Relaxed surfaces of Mg2TeS (Pnma)

Miller indices refer to the conventional cell with roughly a = 15.2 Å, b = 4.3 Å, c = 6.6 Å. A slab's termination, or an adsorbate's site, needn't be the most stable one. Unless it was free, the lattice is the bulk crystal's, which may come from another functional.

A (010) slab (24 Mg, 12 S and 12 Te atoms), relaxed in r2SCAN:
48
Lattice="6.7074 0 0 0 15.2252 0 0 0 25.0916" pbc="T T F"
Te 4.977 7.177 6.666
Te 5.084 14.79 6.666
Mg 2.414 6.576 7.284
Mg 0.94 14.188 7.284
S 1.49 4.426 7.41
S 1.864 12.038 7.41
Mg 5.951 4.965 7.932
Mg 4.11 12.577 7.932
Mg 5.529 0.962 9.049
Mg 4.532 8.575 9.049
Te 1.697 0.749 9.231
Te 1.656 8.362 9.231
S 4.912 3.338 9.432
Mg 2.434 3.441 9.388
S 5.149 10.95 9.432
Mg 0.92 11.054 9.388
Te 5.005 6.941 11.32
Te 5.056 14.554 11.32
Mg 5.804 4.265 11.548
S 1.563 4.395 11.513
Mg 2.153 6.79 11.468
Mg 4.258 11.878 11.548
S 1.791 12.007 11.513
Mg 1.201 14.402 11.468
Mg 2.45 3.347 13.544
Mg 0.904 10.96 13.544
Mg 5.506 0.823 13.623
S 4.916 3.218 13.579
Mg 4.555 8.436 13.623
S 5.145 10.831 13.579
Te 1.651 0.672 13.772
Te 1.703 8.284 13.772
Mg 5.787 4.171 15.704
S 1.558 4.275 15.66
Mg 4.274 11.784 15.704
S 1.796 11.888 15.66
Te 5.051 6.864 15.86
Te 5.01 14.476 15.86
Mg 2.175 6.651 16.043
Mg 1.179 14.263 16.043
Mg 2.597 2.648 17.159
Mg 0.756 10.261 17.159
S 4.843 3.187 17.681
S 5.218 10.799 17.681
Mg 5.767 1.037 17.807
Mg 4.294 8.649 17.807
Te 1.623 0.435 18.426
Te 1.731 8.048 18.426

A (010) slab (24 Mg, 12 S and 12 Te atoms), relaxed in r2SCAN:
48
Lattice="6.7074 0 0 0 15.2252 0 0 0 27.2459" pbc="T T F"
Te 1.656 0.55 6.657
Mg 5.823 1.214 7.245
S 4.84 3.316 7.464
Mg 2.618 2.714 7.994
Te 5.025 7.112 8.921
Mg 1.224 14.286 9.008
Te 5.055 14.522 9.078
Mg 5.724 4.451 9.411
Mg 2.439 6.549 9.428
S 1.529 4.313 9.505
S 1.745 11.981 9.464
Mg 4.001 12.196 10.011
Te 1.674 0.703 11.297
Mg 5.539 0.886 11.343
Mg 4.577 8.415 11.323
Te 1.671 8.289 11.399
S 4.918 3.275 11.482
Mg 0.887 11.008 11.477
Mg 2.453 3.348 11.611
S 5.129 10.823 11.631
Mg 5.815 4.244 13.544
S 1.782 11.984 13.591
Mg 1.197 14.383 13.57
Te 5.053 14.53 13.588
S 1.572 4.372 13.655
Mg 2.157 6.771 13.676
Te 5.008 6.917 13.658
Mg 4.246 11.857 13.702
S 4.932 3.21 15.615
Mg 0.901 10.96 15.635
Te 1.682 0.677 15.847
Mg 2.467 3.395 15.768
S 5.143 10.887 15.764
Mg 5.484 0.802 15.923
Te 1.679 8.316 15.949
Mg 4.522 8.498 15.903
Mg 6.06 4.583 17.235
S 1.824 11.926 17.741
S 1.608 4.369 17.782
Mg 4.337 12.064 17.835
Mg 0.914 14.162 17.818
Mg 2.13 6.674 18.238
Te 5.006 6.91 18.168
Te 5.037 14.724 18.325
Mg 0.736 10.327 19.252
S 5.222 10.929 19.782
Mg 4.238 8.826 20.001
Te 1.698 8.162 20.589

A (110) slab (24 Mg, 12 S and 12 Te atoms), relaxed in r2SCAN:
48
Lattice="6.7074 0 0 0 15.8231 0 0 0 26.5247" pbc="T T F"
S 1.87 10.62 7.478
Te 5.088 13.501 7.482
Te 1.648 6.565 7.829
Mg 0.932 12.714 7.927
Mg 4.089 11.057 8.145
Mg 4.218 7.029 8.41
Mg 0.983 8.986 9.032
S 5.175 9.108 9.16
S 1.609 2.207 9.466
Mg 2.101 4.555 9.716
Te 4.995 4.778 9.772
Mg 6.064 2.292 10.049
Mg 5.54 14.145 10.158
Te 1.704 13.949 10.26
Mg 2.472 0.7 11.112
S 4.94 0.49 11.176
S 1.784 9.483 11.363
Mg 4.246 9.406 11.455
Te 5.044 12.022 11.942
Mg 1.184 11.799 11.952
Te 1.675 5.382 12.398
Mg 4.511 5.535 12.415
S 5.123 7.822 13.101
Mg 0.881 7.96 13.056
S 1.585 0.962 13.424
Mg 5.826 0.824 13.469
Mg 2.197 3.248 14.109
Te 5.032 3.402 14.126
Te 1.663 12.584 14.583
Mg 5.524 12.808 14.573
Mg 2.461 15.201 15.069
S 4.923 15.123 15.162
S 1.767 8.293 15.348
Mg 4.235 8.083 15.413
Te 5.003 10.658 16.264
Mg 1.168 10.462 16.367
Mg 0.643 6.492 16.476
Te 1.712 4.006 16.752
Mg 4.606 4.229 16.809
S 5.098 6.576 17.058
S 1.532 15.499 17.365
Mg 5.724 15.621 17.493
Mg 2.489 1.754 18.114
Mg 2.618 13.549 18.38
Mg 5.776 11.893 18.598
Te 5.06 2.219 18.695
Te 1.619 11.106 19.043
S 4.838 13.986 19.046

A (001) slab (16 Mg, 8 S and 8 Te atoms), relaxed in r2SCAN with the first 10 atoms held:
32
Lattice="4.3086 0 0 0 15.2252 0 0 0 27.7632" pbc="T T F"
Mg 1.077 11.846 11.394
Mg 3.231 3.379 13.016
Mg 1.077 6.727 13.347
Te 3.231 0.732 13.867
S 1.077 4.331 13.894
Te 3.231 8.345 13.896
S 1.077 11.944 13.87
Mg 1.077 14.339 14.416
Mg 3.231 10.992 14.747
Mg 1.077 4.234 16.37
Te 3.231 13.733 6.399
Mg 1.077 15.136 7.216
S 1.077 2.24 7.957
Mg 3.231 13.026 9.039
Mg 3.231 1.557 9.109
Mg 1.077 4.126 9.703
Te 1.077 14.467 10.273
Te 1.077 6.907 10.386
S 3.231 10.97 10.479
S 3.231 3.442 10.631
Mg 3.231 8.515 11.026
Mg 3.231 0.903 16.737
S 3.231 11.055 17.132
S 3.231 3.357 17.285
Te 1.077 14.52 17.377
Te 1.077 6.855 17.49
Mg 1.077 11.739 18.06
Mg 3.231 5.413 18.724
Mg 3.231 9.17 18.654
S 1.077 9.853 19.806
Mg 1.077 7.523 20.548
Te 3.231 6.121 21.365

A (210) slab (24 Mg, 12 S and 12 Te atoms), relaxed in r2SCAN:
48
Lattice="6.7074 0 0 0 17.4947 0 0 0 23.2732" pbc="T T F"
Te 1.624 6.828 6.855
Te 1.73 15.575 6.855
S 1.607 2.185 7.452
Mg 4.198 7.085 7.51
S 1.746 10.933 7.452
Mg 5.863 15.833 7.51
Mg 6.083 2.175 8.086
Mg 3.979 10.922 8.086
Mg 2.1 4.415 8.212
Mg 1.254 13.162 8.212
Te 4.987 4.631 8.377
Te 5.074 13.378 8.377
Mg 2.406 0.195 8.565
Mg 0.948 8.942 8.565
S 4.92 0.172 8.742
S 5.141 8.919 8.742
S 1.592 0.062 10.945
S 1.762 8.809 10.945
Te 1.659 4.582 11.008
Te 1.694 13.33 11.008
Mg 4.483 4.773 11.128
Mg 4.222 8.705 11.054
Mg 5.578 13.52 11.128
Mg 5.839 17.452 11.054
Mg 2.225 2.111 12.145
Mg 1.129 10.858 12.145
Mg 0.868 6.926 12.219
Mg 2.486 15.673 12.219
Te 5.048 2.301 12.265
S 5.116 6.822 12.328
Te 5.013 11.048 12.265
S 4.945 15.569 12.328
S 1.788 6.712 14.532
S 1.566 15.459 14.532
Mg 4.302 6.688 14.709
Mg 5.759 15.436 14.709
Te 1.721 2.252 14.896
Te 1.633 11 14.896
Mg 4.607 2.468 15.061
Mg 5.454 11.216 15.061
Mg 0.625 4.708 15.187
Mg 2.729 13.456 15.187
S 5.1 4.698 15.821
Mg 0.845 8.545 15.763
S 4.961 13.446 15.821
Mg 2.509 17.293 15.763
Te 5.084 0.055 16.418
Te 4.978 8.803 16.418
